Relaxed structures: Fm-3m SrCl2(111) on R-3m GeSb2Te4(0001)

3 cells of SrCl2(111) on 4 of GeSb2Te4(0001), with [11-2] along [1-210]; the film is strained by −0.1% and −0.1% in the plane and +0.2% along its normal. The learned potential PET-MAD placed the film on the substrate, for up to three pairs of terminations. DFT then relaxed up to 6 Å on each side of the interface, with the rest of the substrate held and the rest of the film rigid, and the same atoms of each slab alone.

The interface (30 Cl, 8 Ge, 16 Sb, 15 Sr and 32 Te atoms), relaxed in r2SCAN+rVV10:
101
Lattice="8.5197 0 0 -4.2598 7.3783 0 0 0 60.48" pbc="T T F"
Te 0.002 2.46 7.222
Te 4.262 2.46 7.222
Te -2.128 6.149 7.222
Te 2.132 6.149 7.222
Sb 2.136 1.232 8.922
Sb 6.395 1.232 8.922
Sb 0.006 4.921 8.922
Sb 4.265 4.921 8.922
Te 0.001 0.002 10.932
Te 4.261 0.002 10.932
Te -2.129 3.692 10.932
Te 2.131 3.692 10.932
Ge 0 2.459 12.588
Ge 4.26 2.459 12.588
Ge -2.13 6.149 12.588
Ge 2.13 6.149 12.588
Te 2.13 1.23 14.277
Te 6.39 1.23 14.277
Te 0 4.919 14.277
Te 4.26 4.919 14.277
Sb 0 0 16.286
Sb 4.26 0 16.286
Sb -2.13 3.689 16.286
Sb 2.13 3.689 16.286
Te 0 2.459 17.986
Te 4.26 2.459 17.986
Te -2.13 6.149 17.986
Te 2.13 6.149 17.986
Te 2.13 1.23 20.941
Te 6.39 1.23 20.941
Te 0 4.919 20.941
Te 4.26 4.919 20.941
Sb 0 0 22.641
Sb 4.26 0 22.641
Sb -2.13 3.689 22.641
Sb 2.13 3.689 22.641
Te 0 2.459 24.65
Te 4.26 2.459 24.65
Te -2.13 6.149 24.65
Te 2.13 6.149 24.65
Ge 2.13 1.23 26.338
Ge 6.39 1.23 26.338
Ge 0 4.919 26.338
Ge 4.26 4.919 26.338
Te 2.135 3.698 28.019
Te 6.397 3.658 28.021
Te -4.219 7.368 28.018
Te 0.02 7.371 28.025
Sb -0.014 2.471 30.009
Sb 4.265 2.473 30.034
Sb 2.109 6.136 30.017
Sb -2.163 6.172 30.019
Te 2.123 1.174 31.724
Te 6.382 1.259 31.716
Te 0.068 4.904 31.714
Te 4.285 4.917 31.743
Cl 7.211 0.018 35.03
Cl 2.947 2.549 35.017
Cl -1.376 4.973 35.036
Sr 1.508 0.055 36.076
Sr 5.765 2.512 36.078
Sr 1.508 4.971 36.078
Cl 4.347 0.054 37.066
Cl 0.089 2.513 37.066
Cl 4.345 4.97 37.1
Cl 1.511 0.058 39.069
Cl 5.771 2.506 39.07
Cl 1.5 4.973 39.07
Sr 4.347 0.053 40.069
Sr 0.087 2.512 40.069
Sr 4.347 4.972 40.069
Cl 7.187 0.053 41.077
Cl 2.927 2.512 41.077
Cl -1.333 4.972 41.077
Cl 4.347 0.053 43.092
Cl 0.087 2.512 43.092
Cl 4.347 4.972 43.092
Sr 7.187 0.053 44.099
Sr 2.927 2.512 44.099
Sr -1.333 4.972 44.099
Cl 1.507 0.053 45.106
Cl 5.767 2.512 45.106
Cl 1.507 4.972 45.106
Cl 7.187 0.053 47.121
Cl 2.927 2.512 47.121
Cl -1.333 4.972 47.121
Sr 1.507 0.053 48.129
Sr 5.767 2.512 48.129
Sr 1.507 4.972 48.129
Cl 4.345 0.052 49.131
Cl 0.085 2.511 49.131
Cl 4.345 4.971 49.131
Cl 1.509 0.055 51.129
Cl 5.768 2.514 51.129
Cl 1.509 4.974 51.129
Sr 4.346 0.051 52.13
Sr 0.086 2.511 52.13
Sr 4.346 4.97 52.13
Cl 7.19 0.056 53.236
Cl 2.931 2.515 53.236
Cl -1.329 4.974 53.236

The strained slab of Fm-3m SrCl2(111) alone (30 Cl and 15 Sr atoms), relaxed in r2SCAN+rVV10:
45
Lattice="8.5197 0 0 -4.2598 7.3783 0 0 0 32" pbc="T T F"
Cl 7.188 0.055 6.865
Cl 2.928 2.514 6.865
Cl -1.331 4.974 6.865
Sr 1.507 0.054 7.968
Sr 5.767 2.513 7.968
Sr 1.507 4.973 7.968
Cl 4.346 0.053 8.969
Cl 0.086 2.512 8.969
Cl 4.346 4.972 8.969
Cl 1.508 0.053 10.967
Cl 5.768 2.512 10.967
Cl 1.508 4.972 10.967
Sr 4.348 0.053 11.969
Sr 0.088 2.512 11.969
Sr 4.348 4.972 11.969
Cl 7.188 0.053 12.976
Cl 2.928 2.512 12.976
Cl -1.332 4.972 12.976
Cl 4.348 0.053 14.991
Cl 0.088 2.512 14.991
Cl 4.348 4.972 14.991
Sr 7.188 0.053 15.998
Sr 2.928 2.512 15.998
Sr -1.332 4.972 15.998
Cl 1.508 0.053 17.006
Cl 5.768 2.512 17.006
Cl 1.508 4.972 17.006
Cl 7.188 0.053 19.02
Cl 2.928 2.512 19.02
Cl -1.332 4.972 19.02
Sr 1.508 0.053 20.028
Sr 5.768 2.512 20.028
Sr 1.508 4.972 20.028
Cl 4.346 0.052 21.03
Cl 0.086 2.511 21.03
Cl 4.346 4.971 21.03
Cl 1.509 0.055 23.028
Cl 5.769 2.514 23.028
Cl 1.509 4.974 23.028
Sr 4.347 0.051 24.029
Sr 0.087 2.511 24.029
Sr 4.347 4.97 24.029
Cl 7.191 0.056 25.135
Cl 2.931 2.515 25.135
Cl -1.328 4.974 25.135
